Relaxed structures from a DFT study of the fcc Rh(111) / 2 atomic planes of hcp Ti(0001) / fcc Rh(111) junction

They can include metastable forms and reference structures, such as a clean host or a free molecule. Learned potentials proposed many of the starting structures, and made any amorphous part.

The stack (Rh160Ti26), relaxed in r2SCAN under constraints:
186
Lattice="10.6948 0 0 -5.3474 9.262 0 0 0 38" pbc="T T F"
Rh 0 1.544 6.5
Rh 2.674 1.544 6.5
Rh 5.347 1.544 6.5
Rh 8.021 1.544 6.5
Rh -1.337 3.859 6.5
Rh 1.337 3.859 6.5
Rh 4.011 3.859 6.5
Rh 6.684 3.859 6.5
Rh -2.674 6.175 6.5
Rh 0 6.175 6.5
Rh 2.674 6.175 6.5
Rh 5.347 6.175 6.5
Rh -4.011 8.49 6.5
Rh -1.337 8.49 6.5
Rh 1.337 8.49 6.5
Rh 4.011 8.49 6.5
Rh 1.337 0.772 8.7
Rh 4.011 0.772 8.7
Rh 6.684 0.772 8.7
Rh 9.358 0.772 8.7
Rh 0 3.087 8.7
Rh 2.674 3.087 8.7
Rh 5.347 3.087 8.7
Rh 8.021 3.087 8.7
Rh -1.337 5.403 8.7
Rh 1.337 5.403 8.7
Rh 4.011 5.403 8.7
Rh 6.684 5.403 8.7
Rh -2.674 7.718 8.7
Rh 0 7.718 8.7
Rh 2.674 7.718 8.7
Rh 5.347 7.718 8.7
Rh 2.664 0.006 10.878
Rh 5.338 0.001 10.875
Rh 1.34 2.32 10.866
Rh 4.013 2.321 10.875
Rh 6.685 2.308 10.874
Rh 9.359 2.302 10.866
Rh -0.002 4.631 10.855
Rh 2.681 4.64 10.867
Rh 5.354 4.634 10.878
Rh 8.019 4.624 10.865
Rh 1.329 6.949 10.866
Rh 4.011 6.949 10.881
Rh 6.677 6.946 10.881
Rh -1.352 6.95 10.867
Rh 2.67 9.252 10.877
Rh 5.347 9.258 10.88
Rh -1.334 3.825 13.028
Rh 1.361 3.883 13.029
Rh -0.035 6.187 13.03
Rh 0.019 1.538 13.064
Rh 5.346 1.543 13.074
Rh 8.013 1.513 13.068
Rh 2.689 1.573 13.081
Rh 6.697 3.83 13.081
Rh 4.038 3.869 13.069
Rh -2.693 6.161 13.065
Rh 2.668 6.197 13.067
Rh 5.346 6.172 13.1
Rh -4.01 8.494 13.1
Rh -1.362 8.511 13.069
Rh 1.302 8.491 13.081
Rh 4.006 8.493 13.099
Rh 0.078 3.099 15.226
Rh -1.37 5.33 15.229
Rh 1.288 5.469 15.236
Rh 8.084 3.005 15.334
Rh 2.713 3.185 15.337
Rh -0.104 7.708 15.336
Rh 6.659 0.739 15.383
Rh 1.378 0.771 15.389
Rh 3.994 0.811 15.382
Rh 9.439 0.764 15.374
Rh 5.389 3.081 15.385
Rh 6.66 5.368 15.39
Rh 3.977 5.475 15.378
Rh -2.721 7.654 15.376
Rh 2.657 7.757 15.39
Rh 5.347 7.718 15.452
Ti 8.159 0.793 17.444
Ti 2.379 2.192 17.432
Ti -0.544 2.948 17.429
Ti 7.412 3.796 17.433
Ti 4.6 4.341 17.447
Ti 1.739 4.983 17.432
Ti -1.165 5.944 17.43
Ti 0.935 7.889 17.432
Ti -2.037 8.746 17.444
Ti 0.317 0.112 17.506
Ti 5.357 1.539 17.48
Ti 6.64 6.618 17.507
Ti 3.764 7.15 17.508
Ti 0.009 4.625 19.68
Ti 6.526 0.212 19.764
Ti 3.624 1.19 19.765
Ti 0.755 1.828 19.768
Ti 8.643 2.358 19.764
Ti 5.922 3.215 19.765
Ti 3.005 3.972 19.768
Ti -2.785 5.382 19.77
Ti 5.055 6.053 19.756
Ti 2.059 6.668 19.769
Ti -0.923 7.549 19.767
Ti -3.749 8.283 19.754
Ti 4.07 8.804 19.754
Rh 1.415 0.7 21.832
Rh 9.412 0.835 21.835
Rh -0.004 3.107 21.812
Rh -1.291 5.39 21.814
Rh 1.331 5.363 21.813
Rh 3.939 5.392 21.838
Rh 6.608 5.365 21.835
Rh -2.622 7.634 21.834
Rh 5.359 7.709 21.81
Rh 2.706 7.797 21.834
Rh 2.632 3.001 21.868
Rh 7.994 3.161 21.866
Rh 0.105 7.697 21.867
Rh 4.088 0.694 21.958
Rh 6.721 0.849 21.961
Rh 5.271 3.052 21.961
Rh 0.03 1.522 24.12
Rh 2.69 1.497 24.148
Rh 8.058 1.558 24.15
Rh 1.34 3.838 24.117
Rh -1.332 3.86 24.117
Rh 3.985 3.858 24.149
Rh 6.66 3.858 24.148
Rh -2.684 6.151 24.121
Rh 0.021 6.163 24.117
Rh 2.682 6.187 24.12
Rh 5.336 6.172 24.125
Rh -1.32 8.443 24.149
Rh -3.997 8.456 24.125
Rh 1.372 8.502 24.147
Rh 4.038 8.493 24.125
Rh 5.356 1.532 24.186
Rh -1.317 2.31 26.33
Rh 1.351 2.3 26.332
Rh 4.015 2.302 26.343
Rh 6.695 2.309 26.343
Rh 0.009 4.619 26.327
Rh 2.672 4.625 26.329
Rh 5.344 4.623 26.336
Rh 8.026 4.617 26.332
Rh -1.327 6.922 26.33
Rh 1.347 6.94 26.332
Rh 4.016 6.941 26.33
Rh 6.69 6.927 26.33
Rh -2.661 9.236 26.337
Rh 0.013 9.245 26.343
Rh -5.33 9.25 26.33
Rh 2.693 9.26 26.336
Rh 1.348 0.76 28.505
Rh 4.022 0.76 28.505
Rh 6.696 0.76 28.505
Rh 9.37 0.76 28.505
Rh 0.012 3.075 28.505
Rh 2.685 3.075 28.505
Rh 5.359 3.075 28.505
Rh 8.033 3.075 28.505
Rh -1.325 5.391 28.505
Rh 1.348 5.391 28.505
Rh 4.022 5.391 28.505
Rh 6.696 5.391 28.505
Rh -2.662 7.706 28.505
Rh 0.012 7.706 28.505
Rh 2.685 7.706 28.505
Rh 5.359 7.706 28.505
Rh 0.012 1.532 30.705
Rh 2.685 1.532 30.705
Rh 5.359 1.532 30.705
Rh 8.033 1.532 30.705
Rh -1.325 3.847 30.705
Rh 1.348 3.847 30.705
Rh 4.022 3.847 30.705
Rh 6.696 3.847 30.705
Rh -2.662 6.163 30.705
Rh 0.012 6.163 30.705
Rh 2.685 6.163 30.705
Rh 5.359 6.163 30.705
Rh -3.999 8.478 30.705
Rh -1.325 8.478 30.705
Rh 1.348 8.478 30.705
Rh 4.022 8.478 30.705

The stack (Rh158Ti26), relaxed in r2SCAN under constraints:
184
Lattice="10.6948 0 0 -5.3474 9.262 0 0 0 38" pbc="T T F"
Rh 0 1.544 6.5
Rh 2.674 1.544 6.5
Rh 5.347 1.544 6.5
Rh 8.021 1.544 6.5
Rh -1.337 3.859 6.5
Rh 1.337 3.859 6.5
Rh 4.011 3.859 6.5
Rh 6.684 3.859 6.5
Rh -2.674 6.175 6.5
Rh 0 6.175 6.5
Rh 2.674 6.175 6.5
Rh 5.347 6.175 6.5
Rh -4.011 8.49 6.5
Rh -1.337 8.49 6.5
Rh 1.337 8.49 6.5
Rh 4.011 8.49 6.5
Rh 1.337 0.772 8.7
Rh 4.011 0.772 8.7
Rh 6.684 0.772 8.7
Rh 9.358 0.772 8.7
Rh 0 3.087 8.7
Rh 2.674 3.087 8.7
Rh 5.347 3.087 8.7
Rh 8.021 3.087 8.7
Rh -1.337 5.403 8.7
Rh 1.337 5.403 8.7
Rh 4.011 5.403 8.7
Rh 6.684 5.403 8.7
Rh -2.674 7.718 8.7
Rh 0 7.718 8.7
Rh 2.674 7.718 8.7
Rh 5.347 7.718 8.7
Rh 1.335 2.315 10.829
Rh 5.349 0.006 10.888
Rh 4.016 2.318 10.865
Rh 6.688 2.314 10.881
Rh 9.353 2.317 10.869
Rh -2.672 4.631 10.874
Rh -0.008 4.635 10.864
Rh 2.675 4.633 10.869
Rh 5.344 4.627 10.876
Rh 1.327 6.947 10.888
Rh 4.005 6.941 10.881
Rh 6.68 6.949 10.876
Rh -1.341 6.952 10.882
Rh -2.676 9.258 10.869
Rh 2.675 9.254 10.888
Rh 5.344 9.256 10.864
Rh -0.006 1.539 12.988
Rh 2.68 1.544 12.988
Rh 1.331 3.867 12.988
Rh 8.031 1.533 13.087
Rh 5.352 1.553 13.112
Rh 3.996 3.844 13.1
Rh -1.319 3.858 13.098
Rh 6.706 3.854 13.075
Rh -2.682 6.198 13.077
Rh -0.011 6.176 13.114
Rh 2.657 6.171 13.087
Rh 5.33 6.158 13.076
Rh -4.019 8.51 13.099
Rh -1.334 8.507 13.088
Rh 1.336 8.491 13.12
Rh 4.014 8.482 13.112
Rh 1.341 2.318 15.145
Rh 9.658 0.777 15.336
Rh 3.859 1.026 15.337
Rh 8.178 3.025 15.317
Rh 1.195 5.143 15.338
Rh 3.882 5.302 15.318
Rh 6.686 5.402 15.303
Rh -2.696 7.883 15.318
Rh 6.708 0.776 15.409
Rh 5.407 3.178 15.362
Rh -1.442 5.409 15.36
Rh 5.397 7.622 15.36
Rh -0.013 7.737 15.409
Rh 2.667 7.698 15.409
Ti 1.083 0.486 16.679
Ti 3.054 3.013 16.678
Ti -0.119 3.452 16.68
Ti 8.548 1.374 17.363
Ti 5.736 1.986 17.394
Ti 7.735 4.134 17.401
Ti 5.066 5.131 17.402
Ti 2.267 5.805 17.365
Ti -0.575 6.289 17.395
Ti -3.434 6.946 17.4
Ti 4.202 7.935 17.394
Ti -1.451 9.031 17.364
Ti 1.338 8.491 17.504
Ti 2.6 1.153 19.461
Ti -0.301 1.801 19.459
Ti 4.486 3.353 19.548
Ti 1.716 3.993 19.463
Ti -4.687 8.333 19.549
Ti -1.127 4.525 19.551
Ti 5.41 0.381 19.721
Ti 7.354 2.468 19.686
Ti 6.696 5.405 19.735
Ti 3.815 6.292 19.685
Ti 0.978 6.811 19.718
Ti -1.802 7.448 19.688
Ti 2.972 9.015 19.721
Rh 1.306 0.781 21.555
Rh 0.01 3.089 21.553
Rh 2.658 3.054 21.555
Rh 3.959 0.798 21.678
Rh 9.397 0.785 21.681
Rh 5.415 3.075 21.684
Rh 1.31 5.345 21.677
Rh -1.39 5.468 21.686
Rh 2.638 7.645 21.75
Rh 5.291 7.645 21.681
Rh -0.056 7.765 21.749
Rh 6.743 0.777 21.752
Rh 8.086 3.161 21.792
Rh 4.024 5.286 21.784
Rh -2.796 7.74 21.784
Rh 6.668 5.395 22.003
Rh 1.326 2.308 23.939
Rh 2.66 0.014 23.977
Rh 5.346 0.008 23.999
Rh -1.326 2.301 23.979
Rh 4.014 2.305 23.962
Rh 6.705 2.302 24.013
Rh -0.017 4.639 23.962
Rh 2.643 4.61 23.978
Rh 1.309 6.939 23.999
Rh 3.979 6.916 24.012
Rh -1.356 6.97 24.013
Rh 2.672 9.24 23.999
Rh 5.328 9.244 23.962
Rh -2.659 4.634 24.069
Rh 5.328 4.597 24.068
Rh 6.655 6.958 24.067
Rh -0.004 1.537 26.181
Rh 2.661 1.544 26.181
Rh 5.342 1.541 26.196
Rh 8.024 1.532 26.198
Rh 1.322 3.848 26.181
Rh 3.99 3.843 26.204
Rh 6.681 3.847 26.22
Rh -1.334 3.85 26.203
Rh -2.683 6.179 26.22
Rh -0.017 6.172 26.196
Rh 2.652 6.16 26.198
Rh 5.328 6.165 26.219
Rh -4.025 8.497 26.203
Rh -1.349 8.499 26.198
Rh 1.327 8.484 26.196
Rh 4 8.477 26.196
Rh 1.324 0.766 28.37
Rh 3.998 0.766 28.37
Rh 6.671 0.766 28.37
Rh 9.345 0.766 28.37
Rh -0.013 3.081 28.37
Rh 2.661 3.081 28.37
Rh 5.335 3.081 28.37
Rh 8.008 3.081 28.37
Rh -1.35 5.397 28.37
Rh 1.324 5.397 28.37
Rh 3.998 5.397 28.37
Rh 6.671 5.397 28.37
Rh -2.687 7.712 28.37
Rh -0.013 7.712 28.37
Rh 2.661 7.712 28.37
Rh 5.335 7.712 28.37
Rh 1.324 2.309 30.571
Rh 3.998 2.309 30.571
Rh 6.671 2.309 30.571
Rh 9.345 2.309 30.571
Rh -0.013 4.625 30.571
Rh 2.661 4.625 30.571
Rh 5.335 4.625 30.571
Rh 8.008 4.625 30.571
Rh -1.35 6.94 30.571
Rh 1.324 6.94 30.571
Rh 3.998 6.94 30.571
Rh 6.671 6.94 30.571
Rh -2.687 9.256 30.571
Rh -0.013 9.256 30.571
Rh 2.661 9.256 30.571
Rh 5.335 9.256 30.571

One of the parted halves (Rh80Ti26), relaxed in r2SCAN with the first 32 atoms held:
106
Lattice="10.6948 0 0 -5.3474 9.262 0 0 0 38" pbc="T T F"
Rh 0 1.544 6.5
Rh 2.674 1.544 6.5
Rh 5.347 1.544 6.5
Rh 8.021 1.544 6.5
Rh -1.337 3.859 6.5
Rh 1.337 3.859 6.5
Rh 4.011 3.859 6.5
Rh 6.684 3.859 6.5
Rh -2.674 6.175 6.5
Rh 0 6.175 6.5
Rh 2.674 6.175 6.5
Rh 5.347 6.175 6.5
Rh -4.011 8.49 6.5
Rh -1.337 8.49 6.5
Rh 1.337 8.49 6.5
Rh 4.011 8.49 6.5
Rh 1.337 0.772 8.7
Rh 4.011 0.772 8.7
Rh 6.684 0.772 8.7
Rh 9.358 0.772 8.7
Rh 0 3.087 8.7
Rh 2.674 3.087 8.7
Rh 5.347 3.087 8.7
Rh 8.021 3.087 8.7
Rh -1.337 5.403 8.7
Rh 1.337 5.403 8.7
Rh 4.011 5.403 8.7
Rh 6.684 5.403 8.7
Rh -2.674 7.718 8.7
Rh 0 7.718 8.7
Rh 2.674 7.718 8.7
Rh 5.347 7.718 8.7
Rh 2.664 0.006 10.879
Rh 5.338 -0.001 10.872
Rh 1.34 2.319 10.866
Rh 4.012 2.321 10.872
Rh 6.686 2.308 10.872
Rh 9.359 2.303 10.867
Rh -0.001 4.63 10.856
Rh 2.681 4.639 10.867
Rh 5.354 4.633 10.879
Rh 8.02 4.624 10.865
Rh -1.35 6.949 10.866
Rh 1.33 6.948 10.866
Rh 4.011 6.949 10.881
Rh 6.678 6.946 10.881
Rh 2.67 9.252 10.879
Rh 5.346 9.258 10.881
Rh -1.33 3.825 13.033
Rh 1.359 3.885 13.037
Rh -0.035 6.184 13.034
Rh 0.02 1.541 13.066
Rh 5.345 1.543 13.066
Rh 8.014 1.515 13.068
Rh 2.687 1.57 13.08
Rh 6.697 3.83 13.079
Rh 4.036 3.869 13.068
Rh -2.692 6.158 13.061
Rh 2.666 6.196 13.065
Rh 5.346 6.171 13.098
Rh -4.012 8.493 13.097
Rh -1.363 8.508 13.067
Rh 1.303 8.49 13.08
Rh 4.006 8.492 13.098
Rh -1.37 5.334 15.233
Rh 1.294 5.473 15.249
Rh 8.083 3.01 15.329
Rh 0.078 3.095 15.251
Rh 2.71 3.178 15.33
Rh -0.099 7.705 15.326
Rh 6.656 0.742 15.365
Rh 1.377 0.765 15.388
Rh 3.997 0.809 15.365
Rh 9.445 0.765 15.366
Rh 5.387 3.074 15.365
Rh 6.66 5.366 15.39
Rh 3.974 5.48 15.368
Rh -2.727 7.645 15.363
Rh 2.659 7.76 15.39
Rh 5.345 7.716 15.473
Ti 8.15 0.803 17.417
Ti 2.397 2.138 17.448
Ti 4.553 4.31 17.416
Ti -1.166 5.929 17.449
Ti 0.94 7.918 17.449
Ti -2.022 8.713 17.415
Ti 0.314 0.096 17.52
Ti 5.343 1.522 17.518
Ti -0.573 2.938 17.457
Ti 7.342 3.766 17.451
Ti 1.714 4.945 17.454
Ti 6.625 6.595 17.525
Ti 3.747 7.136 17.524
Ti 0.78 1.815 19.647
Ti 8.54 2.43 19.635
Ti 2.954 3.837 19.635
Ti -0.008 4.609 19.613
Ti -2.807 5.322 19.647
Ti 4.987 5.94 19.642
Ti 2.022 6.675 19.648
Ti -0.816 7.552 19.63
Ti -3.655 8.265 19.641
Ti 4.011 8.879 19.637
Ti 6.583 0.287 19.677
Ti 3.656 1.066 19.68
Ti 5.787 3.206 19.68

One of the parted halves (Rh80Ti26, net moment 11 μB), relaxed in r2SCAN with the first 32 atoms held:
106
Lattice="10.6948 0 0 -5.3474 9.262 0 0 0 38" pbc="T T F"
Rh 0 1.544 6.5
Rh 2.674 1.544 6.5
Rh 5.347 1.544 6.5
Rh 8.021 1.544 6.5
Rh -1.337 3.859 6.5
Rh 1.337 3.859 6.5
Rh 4.011 3.859 6.5
Rh 6.684 3.859 6.5
Rh -2.674 6.175 6.5
Rh 0 6.175 6.5
Rh 2.674 6.175 6.5
Rh 5.347 6.175 6.5
Rh -4.011 8.49 6.5
Rh -1.337 8.49 6.5
Rh 1.337 8.49 6.5
Rh 4.011 8.49 6.5
Rh 1.337 0.772 8.7
Rh 4.011 0.772 8.7
Rh 6.684 0.772 8.7
Rh 9.358 0.772 8.7
Rh 0 3.087 8.7
Rh 2.674 3.087 8.7
Rh 5.347 3.087 8.7
Rh 8.021 3.087 8.7
Rh -1.337 5.403 8.7
Rh 1.337 5.403 8.7
Rh 4.011 5.403 8.7
Rh 6.684 5.403 8.7
Rh -2.674 7.718 8.7
Rh 0 7.718 8.7
Rh 2.674 7.718 8.7
Rh 5.347 7.718 8.7
Rh 2.665 0.006 10.879
Rh 5.339 0 10.874
Rh 1.34 2.319 10.866
Rh 4.013 2.322 10.874
Rh 6.686 2.309 10.873
Rh 9.359 2.303 10.867
Rh -0.002 4.631 10.856
Rh 2.68 4.639 10.867
Rh 5.355 4.634 10.879
Rh 8.02 4.625 10.866
Rh -1.351 6.95 10.868
Rh 1.329 6.949 10.866
Rh 4.011 6.949 10.882
Rh 6.678 6.947 10.882
Rh 2.67 9.253 10.878
Rh 5.347 9.258 10.881
Rh -1.332 3.825 13.032
Rh 1.36 3.884 13.032
Rh -0.036 6.186 13.033
Rh 0.019 1.538 13.065
Rh 5.346 1.544 13.07
Rh 8.014 1.515 13.07
Rh 2.689 1.571 13.08
Rh 6.697 3.831 13.08
Rh 4.036 3.87 13.071
Rh -2.693 6.16 13.067
Rh 2.667 6.197 13.067
Rh 5.346 6.173 13.1
Rh -4.01 8.494 13.099
Rh -1.361 8.509 13.071
Rh 1.303 8.491 13.08
Rh 4.006 8.492 13.099
Rh 0.076 3.097 15.232
Rh -1.37 5.333 15.237
Rh 1.29 5.466 15.238
Rh 8.083 3.011 15.336
Rh 2.709 3.181 15.336
Rh -0.097 7.705 15.336
Rh 6.664 0.743 15.366
Rh 1.382 0.773 15.385
Rh 3.996 0.807 15.367
Rh 9.441 0.765 15.37
Rh 5.384 3.085 15.369
Rh 6.661 5.366 15.389
Rh 3.975 5.478 15.374
Rh -2.721 7.652 15.373
Rh 2.653 7.757 15.388
Rh 5.348 7.719 15.462
Ti 8.173 0.821 17.446
Ti 4.577 4.35 17.449
Ti -2.027 8.731 17.446
Ti 0.339 0.112 17.509
Ti 5.357 1.547 17.479
Ti 2.426 2.175 17.46
Ti -0.546 2.96 17.45
Ti 7.368 3.774 17.46
Ti 1.738 4.988 17.452
Ti -1.16 5.952 17.451
Ti 6.624 6.609 17.512
Ti 3.76 7.18 17.511
Ti 0.93 7.953 17.459
Ti 0.009 4.633 19.628
Ti 6.573 0.34 19.692
Ti 3.706 1.096 19.693
Ti 0.806 1.831 19.66
Ti 8.598 2.462 19.678
Ti 5.795 3.202 19.694
Ti 2.943 3.895 19.681
Ti -2.813 5.347 19.662
Ti 4.98 6.024 19.678
Ti 2.038 6.723 19.661
Ti -0.818 7.543 19.678
Ti -3.68 8.244 19.676
Ti 4.078 8.897 19.676

One of the parted halves (Rh80), relaxed in r2SCAN with the first 32 atoms held:
80
Lattice="10.6948 0 0 -5.3474 9.262 0 0 0 38" pbc="T T F"
Rh 1.348 0.76 28.505
Rh 4.022 0.76 28.505
Rh 6.696 0.76 28.505
Rh 9.37 0.76 28.505
Rh 0.012 3.075 28.505
Rh 2.685 3.075 28.505
Rh 5.359 3.075 28.505
Rh 8.033 3.075 28.505
Rh -1.325 5.391 28.505
Rh 1.348 5.391 28.505
Rh 4.022 5.391 28.505
Rh 6.696 5.391 28.505
Rh -2.662 7.706 28.505
Rh 0.012 7.706 28.505
Rh 2.685 7.706 28.505
Rh 5.359 7.706 28.505
Rh 0.012 1.532 30.705
Rh 2.685 1.532 30.705
Rh 5.359 1.532 30.705
Rh 8.033 1.532 30.705
Rh -1.325 3.847 30.705
Rh 1.348 3.847 30.705
Rh 4.022 3.847 30.705
Rh 6.696 3.847 30.705
Rh -2.662 6.163 30.705
Rh 0.012 6.163 30.705
Rh 2.685 6.163 30.705
Rh 5.359 6.163 30.705
Rh -3.999 8.478 30.705
Rh -1.325 8.478 30.705
Rh 1.348 8.478 30.705
Rh 4.022 8.478 30.705
Rh 1.351 0.76 21.958
Rh 4.025 0.76 21.958
Rh 6.698 0.76 21.958
Rh 9.372 0.76 21.958
Rh 0.014 3.075 21.958
Rh 2.688 3.075 21.958
Rh 5.361 3.075 21.958
Rh 8.035 3.075 21.958
Rh -1.323 5.391 21.958
Rh 1.351 5.391 21.958
Rh 4.025 5.391 21.958
Rh 6.698 5.391 21.958
Rh -2.66 7.706 21.958
Rh 0.014 7.706 21.958
Rh 2.688 7.706 21.958
Rh 5.361 7.706 21.958
Rh 0.011 1.532 24.118
Rh 2.684 1.532 24.119
Rh 5.358 1.532 24.118
Rh 8.032 1.532 24.118
Rh -1.326 3.848 24.118
Rh 1.348 3.848 24.118
Rh 4.021 3.848 24.118
Rh 6.695 3.848 24.118
Rh -2.663 6.163 24.119
Rh 0.011 6.163 24.119
Rh 2.684 6.163 24.119
Rh 5.358 6.163 24.118
Rh -4 8.479 24.119
Rh -1.326 8.479 24.118
Rh 1.348 8.479 24.118
Rh 4.021 8.479 24.118
Rh -1.326 2.304 26.314
Rh 1.348 2.304 26.314
Rh 4.022 2.304 26.314
Rh 6.695 2.304 26.314
Rh -2.662 4.619 26.314
Rh 0.011 4.619 26.314
Rh 2.685 4.619 26.314
Rh 5.359 4.619 26.314
Rh -3.999 6.935 26.314
Rh -1.326 6.935 26.314
Rh 1.348 6.935 26.314
Rh 4.022 6.935 26.314
Rh -5.336 9.25 26.314
Rh -2.662 9.25 26.314
Rh 0.011 9.25 26.314
Rh 2.685 9.25 26.314
